Relaxed structures from a DFT study of gaseous Zr(NH2)3; name: triamidozirconium

They can include metastable forms and fragments. An ion may have rearranged or come apart. Learned potentials proposed many of the starting structures.

The neutral form of Zr(NH2)3 (6 H, 3 N and 1 Zr atoms, doublet), relaxed in ωB97X-D3(BJ):
10
pbc="F F F"
Zr 0 0.001 0
N -0.882 -1.314 1.298
H -1.637 -1.105 1.939
H -0.645 -2.291 1.414
N 1.524 -0.628 -1.213
H 2.029 -0.061 -1.883
H 1.908 -1.564 -1.254
N -0.641 1.943 -0.084
H -0.275 2.667 -0.689
H -1.381 2.354 0.472

The cation of Zr(NH2)3 (6 H, 3 N and 1 Zr atoms, charge +1, singlet), relaxed in ωB97X-D3(BJ):
10
pbc="F F F"
Zr -0.021 0.242 -0.085
N -1.967 -0.119 0.07
H -2.537 0.029 0.898
H -2.563 -0.515 -0.651
N 1.003 0.666 1.562
H 0.613 0.875 2.476
H 2.016 0.681 1.645
N 0.957 -0.468 -1.659
H 0.534 -0.881 -2.485
H 1.965 -0.51 -1.771

The anion of Zr(NH2)3 (6 H, 3 N and 1 Zr atoms, charge -1, singlet), relaxed in ωB97X-D3(BJ):
10
pbc="F F F"
Zr -0.097 -0.007 -0.223
N -0.928 -1.298 1.175
H -1.705 -1.085 1.785
H -0.63 -2.249 1.348
N 1.711 -0.664 -0.989
H 2.667 -0.344 -0.953
H 1.597 -1.274 -1.801
N -0.728 1.954 -0.018
H -1.591 2.132 -0.534
H -0.296 2.836 0.211
